Relaxed structures: WSi2N4 on In2Se3-up

In the stack, the two sheets are strained by up to about 3% to share a cell.

The stack (In8N28Se12Si14W7), relaxed in r2SCAN+rVV10:
69
Lattice="7.8654 0 0 -3.9327 6.8117 0 0 0 31.1363" pbc="T T F"
Se 3.931 -0.001 6.944
Se 7.865 0 6.945
Se 1.966 3.406 6.944
Se 5.899 3.405 6.943
In -0.001 2.271 8.235
In 3.932 2.27 8.234
In -1.967 5.674 8.235
In 1.964 5.677 8.235
Se 0 2.27 10.741
Se 3.933 2.27 10.739
Se -1.967 5.676 10.741
Se 1.965 5.677 10.741
In 1.965 1.135 12.44
In 5.898 1.134 12.443
In -0.001 4.541 12.443
In 3.934 4.542 12.441
Se 0 0 13.804
Se 3.927 0.002 13.802
Se 1.971 3.407 13.798
Se 5.899 3.401 13.803
N 1.996 0.495 17.216
N -0.813 1.468 17.217
N 4.243 2.44 17.214
N 1.432 3.414 17.232
N -1.372 4.39 17.223
N 3.682 5.357 17.219
N 0.876 6.331 17.226
Si 3.682 0.818 17.674
Si 0.871 1.791 17.678
Si 5.929 2.766 17.673
Si 3.119 3.737 17.678
Si 0.311 4.712 17.684
Si -2.498 5.685 17.676
Si 2.56 6.656 17.676
N 3.68 0.818 19.416
N 0.871 1.789 19.419
N 5.928 2.765 19.415
N 3.12 3.737 19.418
N 0.309 4.712 19.423
N -2.499 5.685 19.417
N 2.56 6.657 19.418
W 5.367 1.143 20.649
W 4.805 4.062 20.65
W 0.31 0.17 20.651
W 2.557 2.116 20.65
W -0.252 3.089 20.651
W 1.996 5.035 20.651
W -0.814 6.009 20.651
N 3.681 0.819 21.883
N 0.871 1.792 21.884
N 5.927 2.765 21.883
N 3.119 3.738 21.884
N 0.31 4.711 21.885
N -2.499 5.684 21.884
N 2.557 6.658 21.884
Si 3.681 0.82 23.621
Si 0.872 1.793 23.622
Si 5.928 2.766 23.621
Si 3.119 3.739 23.622
Si 0.31 4.712 23.622
Si -2.499 5.685 23.622
Si 2.557 6.658 23.622
N 1.996 0.495 24.088
N -0.814 1.469 24.088
N 4.243 2.441 24.087
N 1.434 3.415 24.088
N -1.376 4.387 24.088
N 3.681 5.361 24.088
N 0.872 6.334 24.088
